Relaxed structures: Pm-3m KMnF3(100) on P4/nmm BiOI(001)

1 cell of KMnF3(100) on 2 of BiOI(001), with [01-1] along [110]; the film is strained by −3.8% and −3.8% in the plane and +3.8% along its normal. The learned potential PET-MAD placed the film on the substrate, for up to three pairs of terminations. DFT then relaxed up to 6 Å on each side of the interface, with the rest of the substrate held and the rest of the film rigid, and the same atoms of each slab alone.

The interface (8 Bi, 30 F, 8 I, 10 K, 10 Mn and 8 O atoms), relaxed in r2SCAN+rVV10:
74
Lattice="3.9947 3.9947 0 -3.9947 3.9947 0 0 0 50.4" pbc="T T F"
I -1.999 3.998 6.713
I 1.996 3.998 6.713
Bi -0.003 1.995 8.571
Bi -0.003 5.989 8.571
O 0 0 9.788
O 0 3.994 9.788
O -1.998 5.99 9.788
O 1.997 5.99 9.788
Bi -1.997 3.995 11.008
Bi 1.997 3.995 11.008
I 0 1.997 12.851
I 0 5.992 12.851
I -1.997 3.995 15.953
I 1.997 3.995 15.953
Bi 0 1.997 17.796
Bi 0 5.992 17.796
O -1.997 1.998 19.012
O -3.994 3.994 19.012
O 0 3.995 19.012
O -1.996 5.992 19.012
Bi -1.997 3.995 20.2
Bi 1.998 3.995 20.199
I 0.003 1.997 22.031
I 0.003 5.992 22.03
Mn 0.014 2.001 24.986
Mn 0.014 5.996 24.986
F 0.005 0.004 25.09
F -1.984 2.01 25.089
F 0.022 3.998 25.09
F -1.983 5.987 25.09
K -1.983 3.999 27.03
K 2.012 3.998 27.028
F 0.014 2.001 27.105
F 0.015 5.995 27.105
F -1.982 2.029 29.232
Mn 0.015 2 29.196
F 0.044 3.997 29.231
F 3.981 3.998 29.231
F -1.982 5.965 29.23
Mn 0.015 5.995 29.196
F 0.016 2 31.339
K -1.982 3.998 31.339
K 2.013 3.998 31.339
F 0.016 5.995 31.339
F -1.982 2 33.493
Mn 0.016 2 33.493
F -3.979 3.998 33.493
F 0.015 3.998 33.493
F -1.982 5.995 33.493
Mn 0.016 5.995 33.493
F 0.016 2 35.648
K -1.982 3.998 35.648
K 2.013 3.998 35.648
F 0.016 5.995 35.648
F -1.982 2 37.802
Mn 0.016 2 37.802
F -3.979 3.998 37.802
F 0.015 3.998 37.802
F -1.982 5.995 37.802
Mn 0.016 5.995 37.802
F 0.015 1.998 39.83
K -1.984 3.996 39.797
K 2.011 3.996 39.796
F 0.015 5.994 39.828
F -1.986 1.999 41.832
F -3.98 3.997 41.832
F 0.011 3.997 41.83
F -1.985 5.99 41.831
Mn 0.012 2 41.874
Mn 0.012 5.995 41.873
K -1.982 3.997 43.728
K 2.01 3.996 43.726
F 0.012 1.999 43.882
F 0.011 5.992 43.877

The strained slab of Pm-3m KMnF3(100) alone (30 F, 10 K and 10 Mn atoms), relaxed in r2SCAN+rVV10:
50
Lattice="3.9947 3.9947 0 -3.9947 3.9947 0 0 0 32" pbc="T T F"
F -1.986 2 6.541
Mn 0.012 2 6.517
F -3.983 3.997 6.538
F 0.012 3.997 6.538
F -1.986 5.994 6.542
Mn 0.012 5.995 6.517
F 0.013 1.999 8.592
K -1.984 3.997 8.582
K 2.011 3.997 8.582
F 0.014 5.994 8.592
Mn 0.016 1.999 10.697
F 2.013 2.025 10.706
F -3.953 3.997 10.707
F -0.011 3.997 10.706
Mn 0.016 5.994 10.697
F 2.013 5.968 10.706
F 0.019 1.999 12.791
K -1.978 3.996 12.791
K 2.017 3.996 12.791
F 0.019 5.994 12.791
F -1.978 1.999 14.946
Mn 0.019 1.999 14.946
F -3.975 3.996 14.946
F 0.019 3.996 14.946
F -1.978 5.994 14.946
Mn 0.019 5.994 14.946
F 0.019 1.999 17.1
K -1.978 3.996 17.1
K 2.017 3.996 17.1
F 0.019 5.994 17.1
F -1.978 1.999 19.255
Mn 0.019 1.999 19.255
F -3.975 3.996 19.255
F 0.019 3.996 19.255
F -1.978 5.994 19.255
Mn 0.019 5.994 19.255
K -1.98 3.994 21.25
K 2.015 3.994 21.248
F 0.019 1.997 21.282
F 0.019 5.992 21.28
F -1.982 1.997 23.284
Mn 0.015 1.998 23.327
F -3.976 3.995 23.284
F 0.015 3.996 23.283
F -1.982 5.989 23.284
Mn 0.016 5.993 23.326
K -1.978 3.996 25.181
K 2.014 3.994 25.178
F 0.016 1.998 25.334
F 0.015 5.991 25.33

The interface (8 Bi, 30 F, 8 I, 10 K, 10 Mn and 8 O atoms), relaxed in r2SCAN+rVV10:
74
Lattice="3.9947 3.9947 0 -3.9947 3.9947 0 0 0 50.4" pbc="T T F"
I -1.999 3.998 6.627
I 1.996 3.998 6.627
Bi -0.003 1.995 8.485
Bi -0.003 5.989 8.485
O 0 0 9.703
O 0 3.994 9.703
O -1.998 5.99 9.702
O 1.997 5.99 9.702
Bi -1.997 3.995 10.922
Bi 1.997 3.995 10.922
I 0 1.997 12.765
I 0 5.992 12.765
I -1.997 3.995 15.867
I 1.997 3.995 15.867
Bi 0 1.997 17.71
Bi 0 5.992 17.71
O 0 0.001 18.931
O -1.997 1.997 18.932
O 1.997 1.998 18.932
O 0 3.995 18.932
Bi -1.998 3.994 20.124
Bi 1.998 3.994 20.125
I 0 1.998 21.994
I 0 5.994 21.994
F 0.003 0.019 25.033
F -0.001 4.013 25.033
K -1.997 2.018 25.103
K 1.997 2.017 25.102
Mn 0.001 0.02 27.1
Mn 0.001 4.015 27.1
F 0 2.017 27.194
F -1.997 4.016 27.192
F 1.998 4.014 27.187
F 0.001 6.012 27.193
K -1.995 2.018 29.249
K 1.999 2.018 29.249
F 0.001 0.02 29.262
F 0.003 4.015 29.262
Mn 0.002 0.021 31.388
F 0.002 2.018 31.388
F -1.995 4.015 31.388
Mn 0.002 4.015 31.388
F 2 4.015 31.388
F 0.002 6.013 31.388
F 0.002 0.021 33.542
K -1.995 2.018 33.542
K 2 2.018 33.542
F 0.002 4.015 33.542
Mn 0.002 0.021 35.696
F 0.002 2.018 35.696
F -1.995 4.015 35.696
Mn 0.002 4.015 35.696
F 2 4.015 35.696
F 0.002 6.013 35.696
F 0.002 0.021 37.851
K -1.995 2.018 37.851
K 2 2.018 37.851
F 0.002 4.015 37.851
Mn 0 0.022 39.87
F -0.004 2.02 39.877
F -1.997 4.019 39.879
Mn -0.001 4.017 39.87
F 1.997 4.01 39.879
F 0.004 6.014 39.878
F -0.002 0.021 41.9
F -0.001 4.014 41.903
K -1.995 2.018 41.963
K 1.998 2.023 41.961
Mn -0.002 0.023 43.897
Mn -0.002 4.018 43.898
F -0.007 2.019 43.974
F -1.996 4.017 43.97
F 1.994 4.016 43.97
F -0.002 6.015 43.973

The strained slab of Pm-3m KMnF3(100) alone (30 F, 10 K and 10 Mn atoms), relaxed in r2SCAN+rVV10:
50
Lattice="3.9947 3.9947 0 -3.9947 3.9947 0 0 0 32" pbc="T T F"
F -0.003 0.019 6.404
F -0.003 4.014 6.404
K -1.999 2.016 6.61
K 1.995 2.016 6.61
Mn -0.001 0.019 8.512
Mn -0.001 4.014 8.512
F -0.001 2.017 8.589
F -1.999 4.013 8.589
F 1.996 4.013 8.589
F -0.001 6.011 8.589
F 0.002 0.021 10.644
F 0.002 4.015 10.644
K -1.996 2.018 10.684
K 1.999 2.018 10.684
Mn 0.005 0.022 12.751
F 0.005 2.02 12.751
F -1.992 4.017 12.751
Mn 0.005 4.017 12.751
F 2.002 4.017 12.751
F 0.005 6.014 12.751
F 0.005 0.022 14.905
K -1.992 2.02 14.905
K 2.002 2.02 14.905
F 0.005 4.017 14.905
Mn 0.005 0.022 17.059
F 0.005 2.02 17.059
F -1.992 4.017 17.059
Mn 0.005 4.017 17.059
F 2.002 4.017 17.059
F 0.005 6.014 17.059
F 0.005 0.022 19.214
K -1.992 2.02 19.214
K 2.002 2.02 19.214
F 0.005 4.017 19.214
Mn 0.002 0.024 21.233
F -0.002 2.022 21.24
F -1.995 4.021 21.242
Mn 0.002 4.019 21.233
F 1.999 4.012 21.242
F 0.006 6.016 21.241
F 0.001 0.022 23.263
K -1.993 2.02 23.326
K 2.001 2.025 23.324
F 0.002 4.015 23.266
Mn 0.001 0.024 25.26
F -0.005 2.02 25.337
F -1.994 4.019 25.333
Mn 0.001 4.019 25.261
F 1.997 4.018 25.334
F 0.001 6.017 25.336
